Relaxed structures from a DFT study of interstitial O in amorphous In-Ga-Zn oxide (In:Ga:Zn = 2:1:3)

They can include metastable forms and reference structures, such as a clean host or a free molecule. Learned potentials proposed many of the starting structures, and made any amorphous part.

A periodic cell (Ga12In24O90Zn36), relaxed in r2SCAN:
162
Lattice="12.7144 0 0 0 12.7144 0 0 0 12.7144" pbc="T T T"
O 9.604 3.444 0.064
O 1.596 3.081 0.179
Zn 10.057 11.063 0.157
O 11.974 11.3 0.257
O 9.035 0.029 0.611
Zn 7.727 9.168 0.586
O 11.795 1.424 0.75
Zn 4.8 7.367 0.666
O 2.979 7.946 0.675
Zn 12.511 9.375 0.725
O 5.804 0.22 0.95
Zn 9.876 1.826 1.021
In 3.308 4.165 1.002
Zn 5.186 11.131 0.972
Zn 10.093 7.462 1.132
O 1.855 0.445 1.312
Ga 0.27 5.923 1.31
O 9.605 9.434 1.276
Ga 0.102 12.579 1.292
O 6.524 7.821 1.352
O 1.423 10.069 1.423
Zn 0.154 2.901 1.46
O 11.759 4.545 1.575
In 7.088 5.769 1.609
O 12.076 7.568 1.57
O 4.877 5.577 1.672
O 7.053 10.594 1.745
O 1.838 5.432 2.107
In 7.497 12.672 2.148
O 9.089 6.067 2.178
O 4.237 10.379 2.521
In 2.584 8.966 2.771
Zn 2.466 1.38 2.94
O 9.718 2.307 2.949
O 3.606 3.136 2.86
O 6.916 1.812 2.958
O 12.19 12.396 3.014
In 10.414 4.396 3.127
In 6.034 9.165 3.124
O 0.92 2.729 3.234
In 9.195 10.091 3.412
Zn 10.612 0.67 3.525
Ga 4.806 6.143 3.451
O 4.375 7.917 3.531
Zn 12.077 7.918 3.572
O 9.013 12.176 3.593
O 7.929 8.514 3.727
Zn 5.119 2.174 3.758
O 6.607 5.836 3.826
In 2.184 4.349 3.906
O 3.899 0.693 4.034
O 1.232 7.989 4.033
Ga 8.016 2.651 4.132
O 10.978 6.307 4.128
In 8.684 6.668 4.281
O 10.897 9.264 4.28
In 4.106 11.427 4.439
O 8.724 4.395 4.465
O 2.1 10.661 4.549
O 6.184 10.788 4.484
O 3.764 5.421 4.76
In 0.36 11.872 4.812
Zn 12.626 2.395 4.853
O 11.281 3.675 5.045
O 6.208 2.981 5.262
O 1.188 1.048 5.358
O 11.193 0.339 5.453
O 8.638 1.88 5.719
O 1.155 4.476 5.762
Zn 6.365 4.845 5.779
In 12.071 5.626 5.772
O 8.796 10.475 5.836
In 1.5 8.993 5.891
Zn 3.909 6.878 6.042
In 9.134 12.539 5.974
O 9.091 7.395 6.232
Ga 6.873 10.709 6.184
In 10.378 9.091 6.309
O 12.559 10.441 6.251
O 3.514 8.684 6.415
In 9.551 3.773 6.45
O 4.563 11.207 6.513
O 0.087 7.4 6.58
Zn 6.682 1.742 6.692
O 5.647 6.37 6.814
O 7.143 12.456 6.89
Ga 1.853 1.552 6.97
Zn 11.49 1.026 7.236
O 7.872 4.803 7.172
O 3.028 2.926 7.289
O 6.496 9.28 7.326
Ga 2.119 4.49 7.366
O 10.988 5.07 7.461
In 7.487 7.28 7.57
Ga 4.647 9.544 7.646
O 2.922 6.111 7.717
Ga 4.06 12.339 7.861
O 9.884 0.007 8.004
O 2.295 0.059 7.952
O 0.298 1.888 7.992
O 10.446 2.609 7.985
Ga 12.606 10.35 8.099
O 5.058 1.147 8.182
O 1.32 9.2 8.2
O 10.908 9.594 8.278
In 0.85 6.982 8.486
O 7.603 2.15 8.598
Zn 11.99 3.632 8.666
O 0.929 4.76 8.806
Zn 6.662 0.321 8.897
Ga 9.307 1.578 8.948
Zn 7.124 4.194 8.867
Zn 10.126 5.98 8.874
In 4.697 6.252 8.922
O 4.405 10.958 9.033
Zn 4.007 2.588 9.107
O 9.017 7.591 9.21
O 4.405 8.384 9.179
O 6.747 6.295 9.305
O 12.435 11.693 9.313
Zn 1.105 0.718 9.439
O 5.15 4.163 9.495
Zn 10.466 11.766 9.602
O 11.759 6.911 9.655
Zn 2.596 9.246 9.678
O 2.365 2.332 10.158
O 9.091 4.786 10.247
In 10.565 8.634 10.202
O 1.851 7.49 10.291
O 7.312 12.05 10.32
Zn 7.81 10.313 10.546
O 10.016 0.933 10.555
O 11.989 3.428 10.706
In 1.339 4.065 10.93
In 8.006 6.644 10.942
Zn 5.366 8.661 10.924
O 9.738 10.508 10.913
Zn 4.083 11.464 10.854
O 2.208 10.604 11.015
Zn 0.312 11.128 11.199
O 0.597 0.473 11.285
Zn 0.162 7.37 11.28
O 4.192 0.545 11.442
O 4.893 6.824 11.396
O 7.322 8.719 11.395
Zn 11.685 1.609 11.458
Zn 5.139 4.68 11.467
O 12.226 9.143 11.471
Zn 8.318 0.459 11.559
O 7.113 1.952 11.559
Zn 8.034 3.6 11.706
O 3.05 4.983 11.71
Zn 2.908 6.867 11.735
In 10.779 4.86 11.813
O 9.915 6.89 11.987
In 2.372 1.285 12.117
O 4.689 10.084 12.128
O 0.144 5.685 12.159
O 7.041 5.212 12.286
Ga 5.534 1.481 12.37
O 4.758 3.1 12.636
Zn 2.709 9.789 12.709

A periodic cell (Ga12In24O91Zn36), relaxed in r2SCAN:
163
Lattice="12.7144 0 0 0 12.7144 0 0 0 12.7144" pbc="T T T"
O 1.614 3.082 0.184
O 9.57 3.485 0.158
Zn 10.041 11.073 0.164
O 11.952 11.311 0.299
O 9.001 0.023 0.599
Zn 7.716 9.173 0.58
Zn 4.805 7.354 0.667
O 2.979 7.923 0.662
Zn 12.511 9.402 0.749
O 11.776 1.448 0.77
Zn 9.849 1.802 1.023
In 3.332 4.157 0.99
Zn 5.154 11.095 0.99
O 5.703 0.202 1.055
Zn 10.111 7.493 1.126
O 1.814 0.446 1.338
Ga 0.338 5.971 1.299
O 9.594 9.441 1.272
Ga 0.06 12.598 1.33
O 6.527 7.821 1.357
O 1.434 10.055 1.442
Zn 0.17 2.909 1.46
O 11.781 4.592 1.502
In 7.118 5.78 1.598
O 12.098 7.584 1.563
O 4.91 5.561 1.662
O 7.042 10.585 1.75
O 1.872 5.43 2.118
In 7.471 12.668 2.145
O 9.114 6.095 2.171
O 4.226 10.352 2.548
O 3.616 3.11 2.84
In 2.599 8.927 2.754
O 6.942 1.851 2.9
O 9.739 2.324 2.942
Zn 2.467 1.363 2.957
O 12.162 12.408 3.049
In 10.436 4.415 3.083
In 6.03 9.147 3.134
O 0.919 2.742 3.228
Ga 4.829 6.121 3.44
In 9.178 10.11 3.399
O 4.378 7.886 3.525
Zn 10.586 0.682 3.569
Zn 12.085 7.946 3.557
O 8.99 12.189 3.586
Zn 5.141 2.151 3.721
O 6.63 5.845 3.821
O 7.93 8.522 3.756
In 2.216 4.32 3.909
O 3.915 0.681 4.036
O 1.236 7.992 4.025
Ga 8.05 2.668 4.083
O 11.009 6.318 4.101
In 8.719 6.684 4.281
O 10.873 9.261 4.251
O 8.75 4.418 4.427
O 6.163 10.766 4.49
In 4.098 11.418 4.467
O 2.088 10.69 4.595
O 3.806 5.381 4.755
In 0.347 11.896 4.842
Zn 12.624 2.397 4.851
O 11.305 3.703 5.002
O 6.221 2.975 5.216
O 1.201 1.069 5.341
O 11.196 0.363 5.493
O 8.677 1.901 5.67
Zn 6.38 4.844 5.734
In 12.143 5.644 5.719
O 1.191 4.458 5.766
O 8.803 10.5 5.835
In 1.502 9.012 5.881
Zn 3.905 6.836 6.035
In 9.141 12.56 6.031
O 12.507 10.43 6.233
Ga 6.881 10.695 6.172
O 9.13 7.396 6.253
In 10.387 9.133 6.288
In 9.576 3.817 6.409
O 3.51 8.638 6.402
Zn 6.768 1.746 6.607
O 0.16 7.394 6.572
O 4.553 11.168 6.556
O 5.656 6.359 6.818
O 7.115 12.454 6.835
Ga 1.82 1.548 6.98
O 7.864 4.798 7.12
Zn 11.43 1.085 7.29
O 3.015 2.898 7.32
O 6.516 9.27 7.322
Ga 2.115 4.466 7.397
O 11.034 5.115 7.391
In 7.499 7.25 7.566
Ga 4.654 9.478 7.625
O 2.939 6.084 7.723
O 2.174 0.003 7.919
Ga 3.935 12.252 7.901
O 0.274 1.931 7.998
O 10.434 2.695 7.987
O 9.816 0.14 8.051
Ga 12.589 10.386 8.087
O 1.33 9.266 8.176
O 4.933 1.004 8.322
O 10.89 9.63 8.26
O 7.495 2.056 8.475
In 0.959 7.034 8.474
Zn 11.969 3.696 8.701
Zn 10.284 6.241 8.665
Zn 6.651 0.265 8.823
Zn 7.032 4.112 8.779
O 0.93 4.785 8.834
In 4.746 6.218 8.904
Ga 9.237 1.828 9.051
Zn 3.988 2.524 9.137
O 4.157 10.817 9.059
O 9.043 7.647 9.219
O 4.492 8.315 9.157
O 6.823 6.224 9.311
O 12.39 11.712 9.317
Zn 1.04 0.721 9.436
O 5.109 4.14 9.476
O 11.84 7.054 9.593
Zn 2.624 9.386 9.644
Zn 10.42 11.878 9.598
O 8.655 3.759 9.998
O 2.332 2.295 10.174
O 9.492 4.966 10.189
In 10.595 8.72 10.2
O 1.911 7.605 10.287
O 7.213 11.975 10.292
Zn 7.818 10.271 10.503
O 9.957 0.99 10.582
O 11.998 3.444 10.762
In 1.355 4.055 10.931
In 8.061 6.659 10.94
Zn 5.38 8.636 10.912
O 9.729 10.569 10.906
Zn 4.093 11.467 10.886
O 2.177 10.665 11.076
Zn 0.277 11.148 11.216
O 0.527 0.481 11.288
Zn 0.205 7.429 11.251
Zn 5.164 4.679 11.447
O 4.937 6.796 11.413
O 7.343 8.697 11.397
Zn 8.269 0.357 11.519
O 4.141 0.525 11.511
Zn 11.64 1.626 11.473
O 12.221 9.18 11.497
O 7.056 1.824 11.622
O 3.068 4.977 11.695
Zn 2.944 6.863 11.685
Zn 7.926 3.461 11.912
In 10.87 4.855 11.99
O 9.953 6.88 11.997
In 2.303 1.245 12.127
O 0.219 5.748 12.147
O 4.698 10.056 12.122
O 7.114 5.213 12.267
Ga 5.475 1.441 12.442
O 4.824 3.126 12.653
Zn 2.687 9.763 12.699

A periodic cell (Ga12In24O91Zn36), relaxed in HSE06:
163
Lattice="12.7144 0 0 0 12.7144 0 0 0 12.7144" pbc="T T T"
O 9.587 3.46 0.131
Zn 10.05 11.068 0.148
O 1.619 3.078 0.184
O 11.958 11.309 0.308
O 9.004 0.022 0.585
Zn 7.695 9.174 0.579
Zn 4.797 7.337 0.682
O 2.976 7.917 0.664
Zn 12.52 9.394 0.748
O 11.784 1.448 0.773
O 5.724 0.208 1.042
Zn 9.861 1.802 1.041
In 3.333 4.156 0.984
Zn 5.149 11.106 1.004
Zn 10.117 7.484 1.124
O 1.805 0.448 1.324
Ga 0.325 5.962 1.305
O 9.581 9.438 1.256
Ga 0.056 12.599 1.34
O 6.521 7.823 1.366
O 1.44 10.043 1.442
Zn 0.179 2.91 1.467
O 11.777 4.585 1.536
In 7.124 5.803 1.593
O 12.097 7.578 1.579
O 4.926 5.55 1.67
O 7.035 10.588 1.76
O 1.865 5.418 2.111
In 7.483 12.668 2.122
O 9.108 6.095 2.19
O 4.219 10.353 2.558
In 2.608 8.922 2.739
O 3.635 3.118 2.827
Zn 2.495 1.366 2.925
O 6.966 1.83 2.906
O 9.758 2.326 2.954
In 10.442 4.423 3.112
In 6.027 9.155 3.138
O 12.177 12.421 3.063
O 0.96 2.747 3.225
Ga 4.845 6.127 3.437
In 9.166 10.104 3.358
O 4.387 7.887 3.498
Zn 10.577 0.66 3.598
Zn 12.079 7.953 3.574
O 8.987 12.163 3.554
Zn 5.158 2.143 3.716
O 7.926 8.53 3.746
O 6.642 5.856 3.822
In 2.244 4.325 3.892
O 3.924 0.675 4.022
O 1.235 8.045 4.013
Ga 8.071 2.658 4.078
O 11.011 6.319 4.132
In 8.713 6.696 4.275
O 10.829 9.251 4.254
O 8.754 4.414 4.431
O 6.128 10.747 4.506
In 4.092 11.422 4.474
O 2.1 10.72 4.629
O 3.806 5.399 4.739
In 0.355 11.903 4.848
Zn 12.684 2.457 4.852
O 11.311 3.707 5.009
O 6.238 2.975 5.206
O 1.174 1.069 5.373
O 11.168 0.315 5.508
O 8.697 1.894 5.663
O 1.201 4.431 5.746
Zn 6.416 4.849 5.719
In 12.155 5.634 5.729
O 8.76 10.52 5.85
In 1.517 9.018 5.876
Zn 3.909 6.827 6.052
In 9.129 12.555 6.054
O 9.083 7.411 6.246
O 12.528 10.423 6.209
Ga 6.84 10.714 6.185
In 10.307 9.152 6.263
In 9.581 3.823 6.404
O 3.51 8.634 6.414
Zn 6.807 1.764 6.598
O 0.271 7.33 6.554
O 4.565 11.172 6.571
O 5.672 6.361 6.822
O 7.104 12.471 6.831
Ga 1.814 1.543 6.997
O 7.872 4.783 7.117
Zn 11.417 1.096 7.266
O 3.003 2.892 7.33
O 6.509 9.282 7.343
Ga 2.113 4.462 7.387
O 11.026 5.124 7.38
In 7.484 7.275 7.576
Ga 4.647 9.47 7.639
O 2.96 6.058 7.73
O 2.174 0.001 7.925
Ga 3.928 12.239 7.917
O 0.263 1.92 8.004
O 10.432 2.705 7.978
O 9.805 0.155 8.054
Ga 12.578 10.375 8.053
O 1.313 9.256 8.169
O 10.884 9.613 8.201
O 4.909 0.978 8.383
O 7.499 2.065 8.473
In 0.978 7.026 8.473
Zn 11.977 3.689 8.701
Zn 10.284 6.232 8.679
Zn 6.652 0.279 8.825
Zn 7.042 4.122 8.781
O 0.935 4.784 8.826
In 4.766 6.215 8.886
Ga 9.24 1.837 9.039
Zn 3.983 2.533 9.143
O 4.127 10.795 9.064
O 9.052 7.658 9.231
O 4.494 8.296 9.161
O 6.835 6.246 9.313
O 12.38 11.674 9.309
Zn 1.034 0.711 9.432
O 5.114 4.159 9.476
O 11.844 7.075 9.563
Zn 2.595 9.386 9.641
Zn 10.428 11.914 9.605
O 8.665 3.781 9.997
In 10.616 8.747 10.144
O 2.323 2.301 10.183
O 9.486 4.954 10.187
O 1.892 7.598 10.288
O 7.231 11.974 10.281
Zn 7.84 10.268 10.483
O 9.954 1.008 10.574
O 12.006 3.456 10.765
In 1.354 4.05 10.936
In 8.074 6.668 10.942
Zn 5.376 8.628 10.921
O 9.743 10.566 10.879
Zn 4.07 11.464 10.893
O 2.165 10.652 11.082
Zn 0.177 7.41 11.237
Zn 0.271 11.139 11.217
O 0.515 0.479 11.274
Zn 5.157 4.694 11.45
O 4.931 6.792 11.433
O 7.342 8.702 11.39
Zn 8.258 0.376 11.513
O 4.114 0.518 11.547
Zn 11.637 1.638 11.479
O 12.192 9.164 11.501
O 7.042 1.837 11.626
O 3.046 4.979 11.704
Zn 2.942 6.866 11.679
Zn 7.929 3.469 11.912
In 10.863 4.844 11.994
O 9.942 6.829 12.019
In 2.278 1.244 12.121
O 4.694 10.062 12.127
O 0.193 5.741 12.16
O 7.134 5.229 12.275
Ga 5.462 1.448 12.44
O 4.819 3.136 12.647
Zn 2.696 9.759 12.704

A periodic cell (Ga12In24O90Zn36), relaxed in HSE06:
162
Lattice="12.7144 0 0 0 12.7144 0 0 0 12.7144" pbc="T T T"
O 9.646 3.424 0.024
Zn 2.716 9.784 0.004
Zn 10.066 11.058 0.137
O 1.606 3.074 0.173
O 11.981 11.299 0.26
O 9.041 0.034 0.596
Zn 7.706 9.171 0.585
Zn 4.785 7.358 0.69
O 2.969 7.942 0.678
Zn 12.518 9.366 0.726
O 11.809 1.424 0.751
O 5.823 0.226 0.942
Zn 9.898 1.831 1.037
In 3.312 4.164 0.993
Zn 5.189 11.141 0.981
Zn 10.1 7.446 1.12
O 1.848 0.442 1.296
Ga 0.257 5.911 1.319
O 9.595 9.429 1.257
Ga 0.099 12.577 1.301
O 6.513 7.832 1.366
O 1.423 10.063 1.427
Zn 0.169 2.901 1.469
O 11.777 4.533 1.647
In 7.088 5.801 1.615
O 12.071 7.558 1.585
O 4.89 5.574 1.685
O 7.055 10.601 1.757
O 1.838 5.418 2.093
In 7.513 12.676 2.126
O 9.082 6.07 2.195
O 4.237 10.385 2.525
O 3.629 3.141 2.843
In 2.587 8.983 2.772
Zn 2.495 1.379 2.909
O 6.938 1.794 2.964
O 9.734 2.308 2.957
O 12.206 12.405 3.026
In 6.031 9.177 3.131
O 0.967 2.727 3.23
In 10.415 4.404 3.159
In 9.183 10.086 3.364
Ga 4.817 6.157 3.454
O 4.38 7.926 3.513
Zn 10.605 0.649 3.554
Zn 12.061 7.927 3.591
O 9.008 12.151 3.569
O 7.927 8.524 3.721
Zn 5.136 2.167 3.754
O 6.615 5.853 3.831
In 2.214 4.351 3.883
O 3.908 0.689 4.025
O 1.221 8.038 4.019
Ga 8.033 2.639 4.13
O 10.967 6.313 4.169
In 8.677 6.681 4.278
O 10.846 9.26 4.293
In 4.104 11.434 4.444
O 8.724 4.39 4.468
O 6.152 10.775 4.497
O 2.121 10.678 4.556
O 3.76 5.439 4.745
In 0.378 11.878 4.811
Zn 12.691 2.459 4.854
O 11.288 3.677 5.051
O 6.222 2.978 5.259
O 1.165 1.045 5.383
O 11.168 0.288 5.464
O 8.656 1.874 5.713
O 1.165 4.436 5.737
Zn 6.403 4.847 5.774
In 12.089 5.613 5.778
In 1.512 8.991 5.885
O 8.739 10.499 5.857
In 9.12 12.534 5.989
Zn 3.911 6.868 6.061
O 9.033 7.408 6.231
O 12.608 10.441 6.229
Ga 6.818 10.737 6.201
In 10.271 9.114 6.289
In 9.556 3.775 6.444
O 3.51 8.678 6.428
O 4.583 11.211 6.527
O 0.219 7.318 6.565
Zn 6.709 1.757 6.694
O 5.662 6.373 6.818
O 7.133 12.478 6.891
Ga 1.85 1.548 6.979
Zn 11.481 1.032 7.209
O 7.883 4.785 7.171
O 3.019 2.92 7.297
Ga 2.117 4.484 7.352
O 10.982 5.076 7.447
O 6.482 9.3 7.353
In 7.458 7.318 7.581
O 2.949 6.078 7.725
Ga 4.631 9.531 7.664
O 2.293 0.056 7.947
Ga 4.052 12.327 7.876
O 9.875 0.017 8.005
O 0.29 1.879 7.989
O 10.448 2.615 7.97
Ga 12.598 10.334 8.065
O 5.04 1.125 8.225
O 1.303 9.184 8.201
O 10.908 9.564 8.213
In 0.87 6.972 8.494
O 7.611 2.149 8.597
Zn 11.999 3.629 8.653
O 0.938 4.758 8.796
Zn 6.672 0.334 8.901
Ga 9.315 1.589 8.937
Zn 7.168 4.213 8.888
Zn 10.111 5.995 8.851
In 4.716 6.239 8.903
O 4.333 10.926 9.038
Zn 4.012 2.598 9.11
O 9.017 7.613 9.213
O 4.399 8.357 9.189
O 6.751 6.332 9.309
O 12.425 11.65 9.305
Zn 1.1 0.712 9.427
O 5.169 4.18 9.5
O 11.754 6.921 9.629
Zn 10.477 11.806 9.61
Zn 2.577 9.249 9.677
In 10.584 8.655 10.149
O 2.363 2.336 10.163
O 9.062 4.79 10.218
O 1.83 7.488 10.303
O 7.302 12.042 10.322
O 10.011 0.946 10.546
Zn 7.831 10.307 10.523
O 11.996 3.439 10.692
In 1.34 4.056 10.931
In 8.017 6.653 10.94
Zn 5.364 8.646 10.933
O 9.75 10.505 10.881
Zn 4.069 11.462 10.868
O 2.198 10.594 11.031
Zn 0.309 11.119 11.197
O 0.583 0.475 11.262
Zn 0.131 7.348 11.271
O 4.891 6.816 11.428
O 7.322 8.722 11.39
O 4.168 0.542 11.479
Zn 11.68 1.623 11.462
Zn 5.138 4.701 11.47
O 12.194 9.122 11.478
Zn 8.304 0.469 11.55
O 7.101 1.962 11.57
O 3.028 4.983 11.715
Zn 2.909 6.868 11.73
Zn 8.025 3.605 11.759
In 10.766 4.857 11.767
O 9.909 6.845 11.989
In 2.343 1.277 12.107
O 4.692 10.087 12.133
O 0.108 5.67 12.174
O 7.068 5.236 12.304
Ga 5.52 1.491 12.376
O 4.773 3.122 12.639

A periodic cell (Ga12In24O91Zn36, charge -1, net moment 1 μB), relaxed in r2SCAN:
163
Lattice="12.7144 0 0 0 12.7144 0 0 0 12.7144" pbc="T T T"
O 1.61 3.08 0.184
O 9.591 3.554 0.217
Zn 10.043 11.085 0.182
O 11.954 11.317 0.32
O 9.008 0.021 0.615
Zn 4.821 7.343 0.647
Zn 7.73 9.171 0.562
O 2.992 7.916 0.651
O 11.76 1.459 0.774
Zn 12.524 9.413 0.751
Zn 9.822 1.823 1.004
In 3.322 4.166 0.98
Zn 5.126 11.084 0.986
O 5.595 0.204 1.188
Zn 10.122 7.541 1.152
Ga 0.343 5.986 1.291
O 6.536 7.82 1.349
O 9.59 9.481 1.314
Ga 0.042 12.618 1.34
O 1.799 0.453 1.353
O 1.456 10.043 1.439
Zn 0.161 2.918 1.454
O 11.806 4.609 1.511
O 4.917 5.552 1.646
In 7.138 5.781 1.578
O 12.117 7.603 1.576
O 7.012 10.587 1.704
O 1.88 5.445 2.114
In 7.458 12.664 2.125
O 9.13 6.123 2.166
O 4.21 10.333 2.555
In 2.61 8.886 2.731
O 3.609 3.105 2.825
O 6.957 1.867 2.862
O 9.748 2.335 2.932
Zn 2.461 1.362 2.969
In 10.444 4.427 3.067
In 6.033 9.143 3.108
O 12.145 12.413 3.06
O 0.91 2.747 3.228
Ga 4.841 6.104 3.424
In 9.198 10.117 3.428
O 4.39 7.867 3.513
Zn 10.566 0.689 3.573
Zn 12.099 7.946 3.568
O 8.97 12.194 3.591
Zn 5.149 2.136 3.673
O 6.644 5.841 3.796
O 7.929 8.535 3.752
In 2.213 4.317 3.903
O 3.913 0.686 4.049
Ga 8.066 2.682 4.048
O 1.253 7.994 4.028
O 11.023 6.319 4.097
In 8.723 6.693 4.269
O 10.886 9.251 4.274
O 8.759 4.429 4.414
O 6.147 10.749 4.476
In 4.086 11.415 4.461
O 2.068 10.715 4.613
O 3.815 5.366 4.739
Zn 12.604 2.388 4.848
In 0.329 11.91 4.861
O 11.303 3.708 5
O 6.221 2.98 5.165
O 1.204 1.081 5.336
O 11.197 0.388 5.5
O 8.689 1.9 5.627
Zn 6.389 4.835 5.727
In 12.142 5.645 5.725
O 1.198 4.47 5.765
O 8.825 10.49 5.822
In 1.502 9.031 5.877
Zn 3.907 6.815 6.025
In 9.139 12.563 6.039
Ga 6.907 10.658 6.134
O 9.131 7.395 6.232
O 12.492 10.437 6.246
In 10.401 9.119 6.32
In 9.578 3.816 6.41
O 3.502 8.613 6.393
Zn 6.785 1.742 6.527
O 0.163 7.407 6.564
O 4.504 11.146 6.553
O 5.666 6.352 6.802
O 7.089 12.423 6.77
Ga 1.797 1.544 6.989
O 7.856 4.777 7.112
Zn 11.389 1.086 7.333
O 3.001 2.885 7.332
O 6.516 9.256 7.291
Ga 2.102 4.456 7.406
O 11.031 5.125 7.39
In 7.523 7.233 7.572
Ga 4.657 9.456 7.605
O 2.945 6.069 7.72
Ga 3.877 12.214 7.902
O 2.12 12.694 7.91
O 9.791 0.128 8.046
O 0.252 1.939 8.002
O 10.396 2.693 8.005
Ga 12.583 10.393 8.103
O 1.34 9.288 8.167
O 10.885 9.65 8.288
O 4.873 0.932 8.392
O 7.439 1.971 8.35
In 0.988 7.052 8.459
Zn 6.641 0.208 8.748
Zn 11.927 3.707 8.72
Zn 10.333 6.244 8.724
Zn 7.068 4.087 8.804
O 0.917 4.791 8.835
In 4.768 6.196 8.887
Ga 9.158 1.902 9.108
Zn 3.996 2.506 9.145
O 4.526 8.292 9.135
O 4.133 10.782 9.061
O 9.037 7.707 9.169
O 6.838 6.204 9.306
O 12.386 11.727 9.325
Zn 1.016 0.726 9.444
O 5.106 4.126 9.477
O 11.889 7.133 9.569
Zn 2.627 9.413 9.643
Zn 10.403 11.877 9.589
O 8.471 3.464 10.029
O 2.331 2.273 10.178
O 9.665 5.189 10.245
O 1.938 7.632 10.277
In 10.575 8.714 10.257
O 7.2 11.97 10.269
Zn 7.818 10.266 10.497
O 9.957 0.959 10.579
O 12.016 3.424 10.766
In 1.354 4.041 10.922
In 8.129 6.63 10.905
Zn 5.402 8.617 10.892
O 9.723 10.582 10.929
Zn 4.116 11.476 10.877
O 2.185 10.693 11.081
Zn 0.227 7.456 11.238
Zn 0.275 11.157 11.222
O 0.521 0.482 11.305
Zn 5.186 4.672 11.445
O 4.938 6.783 11.406
O 7.347 8.687 11.385
Zn 8.274 0.335 11.503
Zn 11.622 1.617 11.472
O 12.252 9.211 11.5
O 4.152 0.509 11.569
O 3.057 4.976 11.682
Zn 2.954 6.86 11.666
O 7.105 1.771 11.892
Zn 7.968 3.462 11.908
In 10.871 4.89 11.949
O 9.971 7.088 12.001
In 2.303 1.237 12.136
O 0.211 5.772 12.137
O 4.703 10.045 12.107
O 7.125 5.218 12.261
Ga 5.457 1.429 12.543
O 4.793 3.121 12.639
Zn 2.695 9.761 12.685

A periodic cell (Ga12In24O91Zn36, charge -1, net moment 1 μB), relaxed in HSE06:
163
Lattice="12.7144 0 0 0 12.7144 0 0 0 12.7144" pbc="T T T"
O 1.617 3.073 0.181
O 9.624 3.54 0.183
Zn 10.05 11.084 0.171
O 11.959 11.313 0.332
O 9.01 0.028 0.599
Zn 7.706 9.175 0.563
Zn 4.812 7.327 0.664
O 2.988 7.91 0.651
O 11.773 1.458 0.776
Zn 12.53 9.405 0.754
Zn 9.845 1.831 1.023
In 3.324 4.164 0.968
Zn 5.123 11.095 1.004
Zn 10.126 7.533 1.146
O 5.628 0.211 1.157
O 1.793 0.449 1.336
Ga 0.326 5.975 1.302
O 9.574 9.477 1.297
O 6.527 7.825 1.361
O 1.461 10.031 1.44
Ga 0.039 12.617 1.353
Zn 0.172 2.92 1.462
O 11.812 4.598 1.569
In 7.144 5.807 1.576
O 12.112 7.596 1.593
O 4.932 5.542 1.653
O 7.005 10.591 1.722
O 1.877 5.436 2.102
In 7.471 12.667 2.103
O 9.124 6.124 2.184
O 4.2 10.334 2.567
In 2.618 8.877 2.713
O 3.631 3.114 2.808
Zn 2.491 1.363 2.932
O 6.978 1.849 2.87
O 9.763 2.337 2.944
In 10.447 4.434 3.1
In 6.025 9.152 3.115
O 12.16 12.43 3.076
O 0.959 2.747 3.224
Ga 4.856 6.109 3.421
In 9.178 10.112 3.394
O 4.396 7.867 3.487
Zn 10.555 0.669 3.607
Zn 12.088 7.954 3.586
O 8.965 12.17 3.557
Zn 5.165 2.13 3.671
O 7.922 8.54 3.745
O 6.655 5.851 3.797
In 2.243 4.322 3.88
O 3.923 0.677 4.03
Ga 8.081 2.671 4.047
O 1.248 8.048 4.015
O 11.021 6.322 4.133
In 8.719 6.705 4.267
O 10.836 9.242 4.277
O 8.762 4.425 4.42
O 6.11 10.73 4.494
In 4.074 11.418 4.472
O 3.814 5.385 4.723
O 2.074 10.748 4.658
Zn 12.677 2.458 4.853
In 0.326 11.915 4.873
O 11.309 3.709 5.008
O 6.236 2.98 5.158
O 1.171 1.077 5.373
O 11.163 0.327 5.519
O 8.703 1.891 5.623
O 1.206 4.434 5.74
Zn 6.424 4.84 5.713
In 12.155 5.633 5.734
O 8.778 10.511 5.831
In 1.514 9.036 5.875
Zn 3.912 6.812 6.038
Ga 6.862 10.678 6.15
In 9.122 12.557 6.069
O 9.085 7.413 6.229
O 12.502 10.42 6.226
In 10.323 9.144 6.298
In 9.58 3.82 6.406
O 3.503 8.613 6.405
Zn 6.811 1.757 6.526
O 0.277 7.337 6.546
O 4.518 11.151 6.569
O 5.681 6.357 6.802
O 7.077 12.438 6.773
Ga 1.791 1.536 7.009
O 7.863 4.762 7.107
Zn 11.377 1.094 7.307
O 2.991 2.877 7.34
O 6.508 9.27 7.315
Ga 2.103 4.451 7.391
O 11.026 5.131 7.377
In 7.505 7.264 7.582
Ga 4.648 9.449 7.623
O 2.965 6.043 7.721
Ga 3.879 12.204 7.919
O 2.129 12.693 7.92
O 0.242 1.923 8.01
O 10.397 2.699 7.989
O 9.779 0.143 8.057
Ga 12.565 10.37 8.075
O 1.32 9.273 8.162
O 10.873 9.622 8.241
O 4.859 0.913 8.443
O 7.444 1.982 8.356
In 1.002 7.039 8.461
Zn 11.935 3.7 8.714
Zn 10.325 6.246 8.719
Zn 6.643 0.226 8.759
Zn 7.075 4.096 8.802
O 0.926 4.787 8.822
In 4.784 6.192 8.864
Ga 9.165 1.91 9.097
Zn 3.991 2.512 9.15
O 4.526 8.271 9.141
O 4.11 10.762 9.067
O 9.035 7.721 9.179
O 6.843 6.226 9.305
O 12.376 11.685 9.318
Zn 1.008 0.706 9.438
O 5.109 4.144 9.475
O 11.889 7.143 9.545
Zn 2.592 9.413 9.642
Zn 10.412 11.91 9.602
O 8.488 3.481 10.023
O 2.324 2.276 10.184
O 9.646 5.178 10.228
In 10.589 8.725 10.221
O 1.919 7.621 10.278
O 7.22 11.965 10.262
Zn 7.844 10.259 10.474
O 9.955 0.979 10.575
O 12.025 3.438 10.759
In 1.354 4.031 10.922
In 8.138 6.636 10.902
Zn 5.399 8.607 10.901
O 9.74 10.574 10.909
Zn 4.095 11.47 10.887
O 2.171 10.681 11.087
Zn 0.203 7.436 11.226
Zn 0.267 11.145 11.226
O 0.509 0.478 11.29
Zn 5.183 4.688 11.444
O 4.934 6.778 11.43
O 7.345 8.693 11.379
Zn 8.262 0.356 11.499
Zn 11.622 1.633 11.477
O 12.228 9.191 11.508
O 4.124 0.504 11.594
O 3.031 4.978 11.687
Zn 2.956 6.861 11.659
O 7.085 1.793 11.857
Zn 7.979 3.47 11.909
In 10.858 4.896 11.921
O 9.968 7.044 12.008
In 2.278 1.233 12.127
O 4.697 10.051 12.117
O 0.175 5.763 12.154
O 7.15 5.234 12.272
Ga 5.448 1.44 12.525
O 4.792 3.134 12.629
Zn 2.702 9.758 12.691
